Relaxed structures: Fm-3m RbF(100) on P41212 TeO2(100)

7 cells of RbF(100) on 3 of TeO2(100), with [01-3] along [011]; the film is strained by +2.4% and −2.7% in the plane and +0.3% along its normal. The learned potential PET-MAD placed the film on the substrate, for up to three pairs of terminations. DFT then relaxed up to 6 Å on each side of the interface, with the rest of the substrate held and the rest of the film rigid, and the same atoms of each slab alone.

The interface (49 F, 96 O, 49 Rb and 48 Te atoms), relaxed in r2SCAN+rVV10:
242
Lattice="4.7759 7.6001 0 -9.5518 7.6001 0 0 0 51.2" pbc="T T F"
Te -4.876 7.51 6.616
Te -0.1 7.51 6.616
Te 4.676 7.51 6.616
O -6.37 6.397 6.791
O -1.594 6.397 6.791
O 3.181 6.397 6.791
O -0.716 1.507 7.353
O -5.492 9.107 7.353
O -0.716 9.107 7.353
O -3.124 4.142 7.587
O 1.652 4.142 7.587
O -3.124 11.742 7.587
O -8.668 6.99 8.175
O -3.892 6.99 8.175
O 0.884 6.99 8.175
Te -2.534 5.553 8.572
Te 2.242 5.553 8.572
Te -2.534 13.153 8.572
Te -2.299 2.028 8.825
Te -7.075 9.628 8.825
Te -2.299 9.628 8.825
O -1.153 3.411 9.409
O -5.928 11.011 9.409
O -1.153 11.011 9.409
O -6.433 8.184 9.914
O -1.657 8.184 9.914
O 3.119 8.184 9.914
O -4.053 5.252 10.007
O 0.723 5.252 10.007
O -4.053 12.852 10.007
O 1.242 2.409 10.47
O -3.534 10.009 10.47
O 1.242 10.009 10.47
Te -4.66 3.823 11.075
Te 0.116 3.823 11.075
Te -4.66 11.423 11.075
Te -4.909 7.614 11.236
Te -0.133 7.615 11.236
Te 4.643 7.615 11.236
O -6.035 6.19 11.785
O -1.259 6.19 11.785
O 3.517 6.19 11.785
O -3.045 4.289 12.335
O 1.731 4.289 12.335
O -3.045 11.889 12.335
O -0.656 1.411 12.413
O -5.432 9.011 12.413
O -0.656 9.011 12.413
O -8.396 7.111 12.911
O -3.62 7.111 12.911
O 1.155 7.111 12.911
Te -2.497 5.7 13.459
Te 2.279 5.7 13.459
Te -2.497 13.3 13.459
Te -2.279 1.9 13.677
Te -7.055 9.5 13.677
Te -2.279 9.5 13.677
O -1.155 3.311 14.225
O -5.931 10.911 14.225
O -1.155 10.911 14.225
O -4.119 5.211 14.723
O 0.656 5.211 14.723
O -4.119 12.811 14.723
O -6.507 8.089 14.8
O -1.731 8.089 14.8
O 3.045 8.089 14.8
O 1.233 2.389 15.299
O -3.543 9.989 15.299
O 1.233 9.989 15.299
Te -4.667 3.8 15.847
Te 0.109 3.8 15.847
Te -4.667 11.4 15.847
Te -4.885 7.6 16.065
Te -0.109 7.6 16.065
Te 4.667 7.6 16.065
O -6.008 6.189 16.613
O -1.233 6.189 16.613
O 3.543 6.189 16.613
O -3.045 4.289 17.111
O 1.731 4.289 17.111
O -3.045 11.889 17.111
O -0.656 1.411 17.189
O -5.432 9.011 17.189
O -0.656 9.011 17.189
O -8.396 7.111 17.687
O -3.62 7.111 17.687
O 1.155 7.111 17.687
Te -2.497 5.7 18.235
Te 2.279 5.7 18.235
Te -2.497 13.3 18.235
Te -2.279 1.9 18.453
Te -7.055 9.5 18.453
Te -2.279 9.5 18.453
O -1.155 3.311 19
O -5.931 10.911 19
O -1.155 10.911 19
O -4.119 5.211 19.499
O 0.656 5.211 19.499
O -4.119 12.811 19.499
O -6.507 8.089 19.576
O -1.731 8.089 19.576
O 3.045 8.089 19.576
O 1.262 2.413 20.129
O -3.531 10.008 20.118
O 1.276 10.012 20.114
Te 0.102 3.808 20.644
Te -4.677 11.414 20.643
Te -4.653 3.808 20.655
Te -4.897 7.651 20.837
Te -0.103 7.613 20.855
Te 4.638 7.624 20.866
O -6.055 6.236 21.403
O 3.52 6.197 21.416
O -1.25 6.234 21.503
O -0.744 1.436 21.926
O -5.5 9.067 21.914
O -0.662 9.077 21.862
O -3.144 4.412 21.999
O 1.639 4.393 22.04
O -3.147 11.992 22.011
O -3.68 7.217 22.477
O 1.158 7.228 22.512
O -8.453 7.174 22.589
Te -7.223 5.814 23.017
Te 2.279 5.832 23.067
Te -2.537 5.854 23.081
Te -2.239 9.43 23.236
Te -2.212 1.963 23.37
Te -6.997 9.503 23.353
O -0.859 3.375 23.55
O -0.945 10.868 23.593
O -5.725 10.976 23.709
O -1.67 8.025 24.262
O -4.313 5.456 24.489
O -6.38 8.217 24.48
O 3.173 8.312 24.536
O 0.839 5.369 24.653
O -3.822 12.781 24.793
O -3.272 10.045 24.97
O 1.443 2.628 25.09
O -3.147 2.998 25.054
Te -4.806 3.838 25.261
Te 0.013 3.824 25.292
Te -4.671 11.233 25.369
Rb -9.023 7.648 26.154
Rb -4.307 7.537 26.515
F -4.591 4.855 27.283
F 0.744 4.003 27.37
Rb 1.481 6.673 27.356
F -5.385 12.964 27.37
Rb -1.267 9.087 27.643
F -1.401 6.513 27.741
F -3.819 10.272 27.654
F -6.825 7.691 27.808
Rb -2.612 12.72 27.928
Rb -2.148 3.949 27.974
F 1.324 9.246 27.979
Rb -6.553 10.333 28.004
F 1.274 6.158 30.442
Rb -5.573 13.302 30.419
Rb -4.862 4.554 30.531
Rb -1.491 6.733 30.491
F -0.941 9.486 30.47
Rb -3.636 9.926 30.546
F -0.129 0.794 30.559
Rb 0.512 3.496 30.567
F -2.179 4.006 30.636
F -4.233 7.236 30.602
Rb -6.96 7.783 30.567
Rb 1.866 8.866 30.557
F -6.334 10.566 30.618
F -2.843 12.65 30.56
Rb -0.146 0.75 33.333
F 0.536 3.464 33.333
Rb -2.193 4.007 33.333
F -4.922 4.55 33.333
Rb 1.218 6.179 33.333
F -1.511 6.721 33.333
Rb -4.24 7.264 33.333
F -6.969 7.807 33.333
F 1.901 8.893 33.333
Rb -0.828 9.436 33.333
F -3.557 9.979 33.333
Rb -6.287 10.521 33.333
Rb -2.875 12.693 33.333
F -5.604 13.236 33.333
F -0.146 0.75 36.135
Rb 0.536 3.464 36.135
F -2.193 4.007 36.135
Rb -4.922 4.55 36.135
F 1.218 6.179 36.135
Rb -1.511 6.721 36.135
F -4.24 7.264 36.135
Rb -6.969 7.807 36.135
Rb 1.901 8.893 36.135
F -0.828 9.436 36.135
Rb -3.557 9.979 36.135
F -6.287 10.521 36.135
F -2.875 12.693 36.135
Rb -5.604 13.236 36.135
Rb -0.146 0.75 38.938
F 0.536 3.464 38.938
Rb -2.193 4.007 38.938
F -4.922 4.55 38.938
Rb 1.218 6.179 38.938
F -1.511 6.721 38.938
Rb -4.24 7.264 38.938
F -6.969 7.807 38.938
F 1.901 8.893 38.938
Rb -0.828 9.436 38.938
F -3.557 9.979 38.938
Rb -6.287 10.521 38.938
Rb -2.875 12.693 38.938
F -5.604 13.236 38.938
Rb 0.545 3.473 41.737
Rb -4.913 4.559 41.737
Rb -1.501 6.73 41.737
Rb -6.96 7.816 41.737
Rb 1.91 8.902 41.737
Rb -3.548 9.987 41.737
Rb -5.595 13.245 41.737
F -0.148 0.753 41.767
F -2.195 4.011 41.767
F 1.216 6.182 41.767
F -4.242 7.268 41.767
F -0.83 9.439 41.767
F -6.288 10.525 41.767
F -2.877 12.696 41.767
Rb -0.147 0.751 44.546
F 0.533 3.463 44.491
Rb -2.194 4.008 44.546
F -4.925 4.549 44.491
Rb 1.218 6.179 44.546
F -1.514 6.721 44.491
Rb -4.241 7.265 44.546
F -6.972 7.806 44.491
F 1.898 8.892 44.491
Rb -0.829 9.437 44.546
F -3.56 9.978 44.491
Rb -6.287 10.522 44.546
Rb -2.876 12.694 44.546
F -5.607 13.235 44.491

The strained slab of Fm-3m RbF(100) alone (49 F and 49 Rb atoms), relaxed in r2SCAN+rVV10:
98
Lattice="4.7759 7.6001 0 -9.5518 7.6001 0 0 0 30.24" pbc="T T F"
Rb -0.122 0.714 6.708
Rb -2.169 3.971 6.708
Rb 1.243 6.142 6.708
Rb -4.215 7.228 6.708
Rb -0.804 9.399 6.708
Rb -6.262 10.485 6.708
Rb -2.851 12.657 6.708
F 0.559 3.428 6.764
F -4.9 4.513 6.764
F -1.488 6.685 6.764
F -6.946 7.771 6.764
F 1.923 8.856 6.764
F -3.535 9.942 6.764
F -5.582 13.199 6.764
F -0.124 0.714 9.492
Rb 0.561 3.427 9.523
F -2.171 3.971 9.492
Rb -4.897 4.513 9.523
F 1.241 6.142 9.492
Rb -1.486 6.684 9.523
F -4.217 7.228 9.492
Rb -6.944 7.77 9.523
Rb 1.926 8.856 9.523
F -0.806 9.399 9.492
Rb -3.532 9.942 9.523
F -6.264 10.485 9.492
F -2.853 12.656 9.492
Rb -5.579 13.199 9.523
Rb -0.121 0.712 12.319
F 0.562 3.426 12.319
Rb -2.167 3.969 12.319
F -4.896 4.512 12.319
Rb 1.244 6.14 12.319
F -1.485 6.683 12.319
Rb -4.214 7.226 12.319
F -6.943 7.769 12.319
F 1.926 8.855 12.319
Rb -0.803 9.398 12.319
F -3.532 9.94 12.319
Rb -6.261 10.483 12.319
Rb -2.85 12.655 12.319
F -5.579 13.197 12.319
F -0.121 0.712 15.122
Rb 0.562 3.426 15.122
F -2.167 3.969 15.122
Rb -4.896 4.512 15.122
F 1.244 6.14 15.122
Rb -1.485 6.683 15.122
F -4.214 7.226 15.122
Rb -6.943 7.769 15.122
Rb 1.926 8.855 15.122
F -0.803 9.398 15.122
Rb -3.532 9.94 15.122
F -6.261 10.483 15.122
F -2.85 12.655 15.122
Rb -5.579 13.197 15.122
Rb -0.121 0.712 17.924
F 0.562 3.426 17.924
Rb -2.167 3.969 17.924
F -4.896 4.512 17.924
Rb 1.244 6.14 17.924
F -1.485 6.683 17.924
Rb -4.214 7.226 17.924
F -6.943 7.769 17.924
F 1.926 8.855 17.924
Rb -0.803 9.398 17.924
F -3.532 9.94 17.924
Rb -6.261 10.483 17.924
Rb -2.85 12.655 17.924
F -5.579 13.197 17.924
Rb 0.571 3.435 20.724
Rb -4.887 4.52 20.724
Rb -1.476 6.692 20.724
Rb -6.934 7.777 20.724
Rb 1.935 8.863 20.724
Rb -3.523 9.949 20.724
Rb -5.57 13.206 20.724
F -0.123 0.715 20.754
F -2.169 3.972 20.754
F 1.242 6.144 20.754
F -4.216 7.229 20.754
F -0.805 9.401 20.754
F -6.263 10.487 20.754
F -2.852 12.658 20.754
Rb -0.121 0.713 23.532
F 0.559 3.425 23.477
Rb -2.168 3.97 23.532
F -4.899 4.511 23.477
Rb 1.243 6.141 23.532
F -1.488 6.682 23.477
Rb -4.215 7.227 23.532
F -6.946 7.768 23.477
F 1.923 8.854 23.477
Rb -0.804 9.398 23.532
F -3.535 9.939 23.477
Rb -6.262 10.484 23.532
Rb -2.851 12.655 23.532
F -5.582 13.196 23.477
